Relaxed surfaces of USn3 (Pm-3m)

Miller indices refer to the conventional cell with roughly a = 4.6 Å. A slab's termination, or an adsorbate's site, needn't be the most stable one. Unless it was free, the lattice is the bulk crystal's, which may come from another functional.

A (111) slab (18 Sn and 6 U atoms), relaxed in RPBE:
24
Lattice="6.6449 0 0 0 11.4514 0 0 0 20.8318" pbc="T T F"
Sn 1.671 0.942 7.572
Sn 4.974 0.942 7.572
Sn 3.322 3.782 7.568
Sn 1.651 6.668 7.572
Sn 4.994 6.668 7.572
Sn 0 9.507 7.568
U 0 3.794 7.898
U 3.322 9.52 7.898
Sn 0 1.87 10.416
U 3.322 1.87 10.416
Sn 1.661 4.733 10.416
Sn 4.984 4.733 10.416
U 0 7.596 10.416
Sn 3.322 7.596 10.416
Sn 1.661 10.458 10.416
Sn 4.984 10.458 10.416
U 3.322 5.671 12.933
U 0 11.397 12.933
Sn 1.671 2.798 13.26
Sn 4.974 2.798 13.26
Sn 0 5.684 13.264
Sn 1.651 8.523 13.26
Sn 4.994 8.523 13.26
Sn 3.322 11.409 13.264

A (111) slab with H added as an adsorbate (1 H, 18 Sn and 6 U atoms, net moment 0.4 μB), relaxed in RPBE with the first 16 atoms held:
25
Lattice="6.6449 0 0 0 11.4514 0 0 0 20.8318" pbc="T T F"
Sn 1.671 0.942 6.322
Sn 4.974 0.942 6.322
Sn 3.322 3.782 6.318
Sn 1.651 6.668 6.322
Sn 4.994 6.668 6.322
Sn 0 9.507 6.318
U 0 3.794 6.648
U 3.322 9.52 6.648
Sn 0 1.87 9.166
U 3.322 1.87 9.166
Sn 1.661 4.733 9.166
Sn 4.984 4.733 9.166
U 0 7.596 9.166
Sn 3.322 7.596 9.166
Sn 1.661 10.458 9.166
Sn 4.984 10.458 9.166
U 3.322 5.677 11.74
U 0 11.402 11.68
Sn 1.659 2.796 11.986
Sn 4.986 2.796 11.986
Sn 0 5.673 11.993
Sn 1.658 8.536 11.996
Sn 4.987 8.536 11.996
Sn 3.322 11.413 12.009
H 3.317 5.8 13.772

A (111) slab with CO added as an adsorbate (1 C, 1 O, 18 Sn and 6 U atoms, net moment 0.1 μB), relaxed in RPBE with the first 16 atoms held:
26
Lattice="6.6449 0 0 0 11.4514 0 0 0 20.8318" pbc="T T F"
Sn 1.671 0.942 6.322
Sn 4.974 0.942 6.322
Sn 3.322 3.782 6.318
Sn 1.651 6.668 6.322
Sn 4.994 6.668 6.322
Sn 0 9.507 6.318
U 0 3.794 6.648
U 3.322 9.52 6.648
Sn 0 1.87 9.166
U 3.322 1.87 9.166
Sn 1.661 4.733 9.166
Sn 4.984 4.733 9.166
U 0 7.596 9.166
Sn 3.322 7.596 9.166
Sn 1.661 10.458 9.166
Sn 4.984 10.458 9.166
U 3.322 5.676 11.683
U 6.644 11.395 11.735
Sn 1.668 2.806 12
Sn 4.977 2.806 12
Sn 0 5.685 12.013
Sn 1.659 8.526 12.001
Sn 4.985 8.526 12.001
Sn 3.322 11.4 12.007
C 6.627 11.334 14.184
O 6.62 11.309 15.342
